Relaxed structures from a DFT study of SiHI2 adsorbed on Si-terminated tetragonal WSi2(112)

They can include metastable forms and reference structures, such as a clean host or a free molecule. Learned potentials proposed many of the starting structures, and made any amorphous part.

A slab (HI2Si61W24), relaxed in rev-vdW-DF2 with the first 48 atoms held:
88
Lattice="12.8777 0 0 -3.2607 9.6582 0 0 0 25" pbc="T T F"
Si 3.079 3.092 6
Si 9.518 3.092 6
Si -0.154 6.311 6
Si 6.285 6.311 6
Si 3.051 9.531 6
Si 9.49 9.531 6
Si 5.51 2.3 6.67
Si 11.949 2.3 6.67
Si 2.276 5.519 6.67
Si 8.715 5.519 6.67
Si -0.957 8.739 6.67
Si 5.482 8.739 6.67
W 1.479 1.485 7.322
W 7.918 1.485 7.322
W 4.685 4.705 7.322
W 11.124 4.705 7.322
W 1.451 7.924 7.322
W 7.89 7.924 7.322
Si 3.887 0.671 7.973
Si 10.326 0.671 7.973
Si 0.654 3.89 7.973
Si 7.093 3.89 7.973
Si 3.86 7.109 7.973
Si 10.299 7.109 7.973
Si 3.085 3.098 8.643
Si 9.524 3.098 8.643
Si -0.148 6.317 8.643
Si 6.29 6.317 8.643
Si 3.057 9.537 8.643
Si 9.496 9.537 8.643
W 5.493 2.283 9.294
W 11.932 2.283 9.294
W 2.26 5.503 9.294
W 8.699 5.503 9.294
W -0.973 8.722 9.294
W 5.465 8.722 9.294
Si 1.462 1.468 9.946
Si 7.901 1.468 9.946
Si 4.668 4.688 9.946
Si 11.107 4.688 9.946
Si 1.435 7.907 9.946
Si 7.874 7.907 9.946
Si 3.893 0.676 10.616
Si 10.332 0.676 10.616
Si 0.66 3.896 10.616
Si 7.099 3.896 10.616
Si 3.866 7.115 10.616
Si 10.304 7.115 10.616
W 3.077 3.089 11.274
W 9.525 3.086 11.264
W -0.155 6.309 11.271
W 6.279 6.315 11.269
W 3.051 9.53 11.277
W 9.487 9.528 11.271
Si 5.506 2.3 11.868
Si 11.94 2.299 11.88
Si 2.271 5.518 11.876
Si 8.717 5.518 11.874
Si -0.967 8.737 11.877
Si 5.475 8.737 11.877
Si 1.461 1.453 12.766
Si 7.903 1.466 12.773
Si 4.677 4.67 12.771
Si 11.107 4.671 12.765
Si 1.438 7.891 12.759
Si 7.873 7.89 12.756
W 7.124 3.917 13.15
W 3.91 0.698 13.174
W 10.351 0.698 13.177
W 0.685 3.921 13.181
W 3.89 7.144 13.184
W 10.326 7.139 13.185
Si 3.097 3.036 13.89
Si 9.512 3.046 13.893
Si 6.287 6.248 13.897
Si -0.149 6.264 13.887
Si 3.042 9.498 13.888
Si 9.494 9.488 13.887
Si -0.743 2.217 14.383
Si 5.715 2.205 14.445
Si 2.494 5.418 14.371
Si 8.857 5.446 14.364
Si -0.739 8.646 14.37
Si 5.68 8.646 14.376
Si 5.752 2.331 16.784
I 4.918 4.579 17.432
I 8.122 2.053 17.468
H 4.965 1.335 17.574

A slab (HI2Si61W24), relaxed in rev-vdW-DF2 with the first 48 atoms held:
88
Lattice="12.8777 0 0 -3.2607 9.6582 0 0 0 25" pbc="T T F"
Si 3.079 3.092 6
Si 9.518 3.092 6
Si -0.154 6.311 6
Si 6.285 6.311 6
Si 3.051 9.531 6
Si 9.49 9.531 6
Si 5.51 2.3 6.67
Si 11.949 2.3 6.67
Si 2.276 5.519 6.67
Si 8.715 5.519 6.67
Si -0.957 8.739 6.67
Si 5.482 8.739 6.67
W 1.479 1.485 7.322
W 7.918 1.485 7.322
W 4.685 4.705 7.322
W 11.124 4.705 7.322
W 1.451 7.924 7.322
W 7.89 7.924 7.322
Si 3.887 0.671 7.973
Si 10.326 0.671 7.973
Si 0.654 3.89 7.973
Si 7.093 3.89 7.973
Si 3.86 7.109 7.973
Si 10.299 7.109 7.973
Si 3.085 3.098 8.643
Si 9.524 3.098 8.643
Si -0.148 6.317 8.643
Si 6.29 6.317 8.643
Si 3.057 9.537 8.643
Si 9.496 9.537 8.643
W 5.493 2.283 9.294
W 11.932 2.283 9.294
W 2.26 5.503 9.294
W 8.699 5.503 9.294
W -0.973 8.722 9.294
W 5.465 8.722 9.294
Si 1.462 1.468 9.946
Si 7.901 1.468 9.946
Si 4.668 4.688 9.946
Si 11.107 4.688 9.946
Si 1.435 7.907 9.946
Si 7.874 7.907 9.946
Si 3.893 0.676 10.616
Si 10.332 0.676 10.616
Si 0.66 3.896 10.616
Si 7.099 3.896 10.616
Si 3.866 7.115 10.616
Si 10.304 7.115 10.616
W 3.077 3.091 11.298
W 9.514 3.092 11.283
W -0.149 6.289 11.329
W 6.279 6.3 11.27
W 3.048 9.527 11.277
W 9.483 9.536 11.257
Si 5.508 2.286 11.888
Si 11.922 2.306 11.869
Si 2.25 5.537 11.886
Si 8.709 5.511 11.883
Si -0.947 8.729 11.883
Si 5.476 8.744 11.87
Si 1.442 1.46 12.7
Si 4.725 4.671 12.665
Si 7.851 7.881 12.738
Si 7.91 1.454 12.76
Si 11.106 4.696 12.759
Si 1.465 7.907 12.791
W 3.917 0.702 13.181
W 10.352 0.696 13.175
W 0.685 3.875 13.242
W 7.128 3.923 13.19
W 3.919 7.147 13.171
W 10.299 7.162 13.163
Si 9.449 9.483 13.839
Si 3.054 2.969 13.926
Si 9.554 3.069 13.901
Si 6.297 6.269 13.893
Si -0.23 6.53 13.927
Si 3.066 9.473 13.9
Si 5.766 2.168 14.395
Si 2.804 5.273 14.361
Si 8.84 5.511 14.407
Si 5.692 8.657 14.364
Si -1.056 8.973 14.418
Si 12.142 2.136 14.476
Si 0.11 4.801 15.449
H -1.073 4.773 16.362
I 12.229 1.694 16.983
I 2.009 5.359 17.113

A slab (HI2Si61W24), relaxed in rev-vdW-DF2 with the first 48 atoms held:
88
Lattice="12.8777 0 0 -3.2607 9.6582 0 0 0 25" pbc="T T F"
Si 3.079 3.092 6
Si 9.518 3.092 6
Si -0.154 6.311 6
Si 6.285 6.311 6
Si 3.051 9.531 6
Si 9.49 9.531 6
Si 5.51 2.3 6.67
Si 11.949 2.3 6.67
Si 2.276 5.519 6.67
Si 8.715 5.519 6.67
Si -0.957 8.739 6.67
Si 5.482 8.739 6.67
W 1.479 1.485 7.322
W 7.918 1.485 7.322
W 4.685 4.705 7.322
W 11.124 4.705 7.322
W 1.451 7.924 7.322
W 7.89 7.924 7.322
Si 3.887 0.671 7.973
Si 10.326 0.671 7.973
Si 0.654 3.89 7.973
Si 7.093 3.89 7.973
Si 3.86 7.109 7.973
Si 10.299 7.109 7.973
Si 3.085 3.098 8.643
Si 9.524 3.098 8.643
Si -0.148 6.317 8.643
Si 6.29 6.317 8.643
Si 3.057 9.537 8.643
Si 9.496 9.537 8.643
W 5.493 2.283 9.294
W 11.932 2.283 9.294
W 2.26 5.503 9.294
W 8.699 5.503 9.294
W -0.973 8.722 9.294
W 5.465 8.722 9.294
Si 1.462 1.468 9.946
Si 7.901 1.468 9.946
Si 4.668 4.688 9.946
Si 11.107 4.688 9.946
Si 1.435 7.907 9.946
Si 7.874 7.907 9.946
Si 3.893 0.676 10.616
Si 10.332 0.676 10.616
Si 0.66 3.896 10.616
Si 7.099 3.896 10.616
Si 3.866 7.115 10.616
Si 10.304 7.115 10.616
W 3.078 3.093 11.28
W 9.519 3.087 11.275
W -0.154 6.305 11.273
W 6.291 6.301 11.263
W 3.043 9.534 11.265
W 9.489 9.538 11.274
Si 5.5 2.297 11.877
Si 11.951 2.301 11.926
Si 2.265 5.515 11.889
Si 8.713 5.514 11.878
Si -0.965 8.743 11.879
Si 5.477 8.729 11.868
Si 4.679 4.696 12.746
Si 7.892 1.448 12.753
Si 1.456 1.47 12.791
Si 11.116 4.667 12.783
Si 1.45 7.887 12.754
Si 7.869 7.885 12.77
W 3.915 0.7 13.185
W 10.323 0.681 13.151
W 0.698 3.941 13.236
W 7.118 3.917 13.185
W 3.896 7.14 13.151
W 10.331 7.14 13.176
Si 3.09 3.061 13.894
Si 9.52 3.054 13.884
Si -0.131 6.267 13.888
Si 6.282 6.275 13.883
Si 3.05 9.468 13.884
Si 9.507 9.474 13.876
Si 5.713 2.2 14.377
Si 8.893 5.458 14.383
Si -0.72 8.618 14.383
Si 5.606 8.69 14.358
Si 11.963 2.038 14.517
Si 2.562 5.424 14.492
Si 0.32 3.505 15.729
H 2.451 5.422 15.998
I 1.971 2.304 17.186
I -0.985 5.048 17.202

A slab (HI2Si61W24), relaxed in rev-vdW-DF2 with the first 48 atoms held:
88
Lattice="12.8777 0 0 -3.2607 9.6582 0 0 0 25" pbc="T T F"
Si 3.079 3.092 6
Si 9.518 3.092 6
Si -0.154 6.311 6
Si 6.285 6.311 6
Si 3.051 9.531 6
Si 9.49 9.531 6
Si 5.51 2.3 6.67
Si 11.949 2.3 6.67
Si 2.276 5.519 6.67
Si 8.715 5.519 6.67
Si -0.957 8.739 6.67
Si 5.482 8.739 6.67
W 1.479 1.485 7.322
W 7.918 1.485 7.322
W 4.685 4.705 7.322
W 11.124 4.705 7.322
W 1.451 7.924 7.322
W 7.89 7.924 7.322
Si 3.887 0.671 7.973
Si 10.326 0.671 7.973
Si 0.654 3.89 7.973
Si 7.093 3.89 7.973
Si 3.86 7.109 7.973
Si 10.299 7.109 7.973
Si 3.085 3.098 8.643
Si 9.524 3.098 8.643
Si -0.148 6.317 8.643
Si 6.29 6.317 8.643
Si 3.057 9.537 8.643
Si 9.496 9.537 8.643
W 5.493 2.283 9.294
W 11.932 2.283 9.294
W 2.26 5.503 9.294
W 8.699 5.503 9.294
W -0.973 8.722 9.294
W 5.465 8.722 9.294
Si 1.462 1.468 9.946
Si 7.901 1.468 9.946
Si 4.668 4.688 9.946
Si 11.107 4.688 9.946
Si 1.435 7.907 9.946
Si 7.874 7.907 9.946
Si 3.893 0.676 10.616
Si 10.332 0.676 10.616
Si 0.66 3.896 10.616
Si 7.099 3.896 10.616
Si 3.866 7.115 10.616
Si 10.304 7.115 10.616
W 3.077 3.092 11.272
W 9.516 3.088 11.269
W -0.152 6.308 11.268
W 6.284 6.313 11.272
W 3.049 9.528 11.27
W 9.485 9.535 11.264
Si 5.508 2.291 11.876
Si 11.946 2.293 11.873
Si 2.273 5.514 11.879
Si 8.715 5.516 11.872
Si -0.957 8.739 11.876
Si 5.481 8.733 11.878
Si 1.448 1.467 12.77
Si 7.887 1.468 12.768
Si 4.655 4.692 12.763
Si 11.087 4.691 12.779
Si 1.423 7.908 12.763
Si 7.87 7.909 12.765
W 3.919 0.701 13.185
W 10.358 0.696 13.181
W 0.681 3.92 13.179
W 7.122 3.913 13.164
W 3.895 7.138 13.178
W 10.324 7.138 13.167
Si 3.041 3.097 13.889
Si 9.467 3.103 13.895
Si -0.198 6.31 13.886
Si 6.254 6.293 13.892
Si 3.018 9.539 13.885
Si 9.457 9.529 13.882
Si 5.452 2.489 14.373
Si 11.878 2.465 14.369
Si 2.227 5.677 14.386
Si -1.008 8.863 14.368
Si 5.423 8.896 14.381
Si 8.629 5.686 14.456
Si 8.468 5.495 16.805
I 9.407 3.308 17.531
I 6.079 5.668 17.476
H 9.19 6.531 17.605

A slab (HI2Si61W24), relaxed in rev-vdW-DF2 with the first 48 atoms held:
88
Lattice="12.8777 0 0 -3.2607 9.6582 0 0 0 25" pbc="T T F"
Si 3.079 3.092 6
Si 9.518 3.092 6
Si -0.154 6.311 6
Si 6.285 6.311 6
Si 3.051 9.531 6
Si 9.49 9.531 6
Si 5.51 2.3 6.67
Si 11.949 2.3 6.67
Si 2.276 5.519 6.67
Si 8.715 5.519 6.67
Si -0.957 8.739 6.67
Si 5.482 8.739 6.67
W 1.479 1.485 7.322
W 7.918 1.485 7.322
W 4.685 4.705 7.322
W 11.124 4.705 7.322
W 1.451 7.924 7.322
W 7.89 7.924 7.322
Si 3.887 0.671 7.973
Si 10.326 0.671 7.973
Si 0.654 3.89 7.973
Si 7.093 3.89 7.973
Si 3.86 7.109 7.973
Si 10.299 7.109 7.973
Si 3.085 3.098 8.643
Si 9.524 3.098 8.643
Si -0.148 6.317 8.643
Si 6.29 6.317 8.643
Si 3.057 9.537 8.643
Si 9.496 9.537 8.643
W 5.493 2.283 9.294
W 11.932 2.283 9.294
W 2.26 5.503 9.294
W 8.699 5.503 9.294
W -0.973 8.722 9.294
W 5.465 8.722 9.294
Si 1.462 1.468 9.946
Si 7.901 1.468 9.946
Si 4.668 4.688 9.946
Si 11.107 4.688 9.946
Si 1.435 7.907 9.946
Si 7.874 7.907 9.946
Si 3.893 0.676 10.616
Si 10.332 0.676 10.616
Si 0.66 3.896 10.616
Si 7.099 3.896 10.616
Si 3.866 7.115 10.616
Si 10.304 7.115 10.616
W 3.075 3.09 11.273
W 9.519 3.091 11.273
W -0.15 6.306 11.264
W 6.282 6.309 11.269
W 3.051 9.528 11.273
W 9.486 9.531 11.269
Si 5.5 2.299 11.876
Si 11.942 2.297 11.876
Si 2.267 5.521 11.879
Si 8.711 5.519 11.874
Si -0.956 8.738 11.875
Si 5.477 8.737 11.875
Si 1.461 1.451 12.76
Si 7.908 1.453 12.756
Si 4.671 4.673 12.758
Si 11.108 4.684 12.761
Si 1.436 7.892 12.768
Si 7.881 7.887 12.769
W 3.917 0.703 13.185
W 10.358 0.704 13.183
W 0.677 3.92 13.18
W 7.117 3.92 13.166
W 3.893 7.142 13.179
W 10.327 7.134 13.166
Si 3.083 3.043 13.89
Si 9.501 3.049 13.893
Si 6.299 6.247 13.896
Si -0.152 6.267 13.884
Si 3.06 9.481 13.891
Si 9.495 9.476 13.889
Si -0.749 2.22 14.374
Si 5.75 2.2 14.367
Si 2.495 5.418 14.378
Si 5.712 8.626 14.367
Si -0.804 8.663 14.364
Si 8.923 5.403 14.457
Si 8.748 5.255 16.806
I 8.788 2.862 17.485
H 9.839 5.915 17.586
I 6.637 6.337 17.562
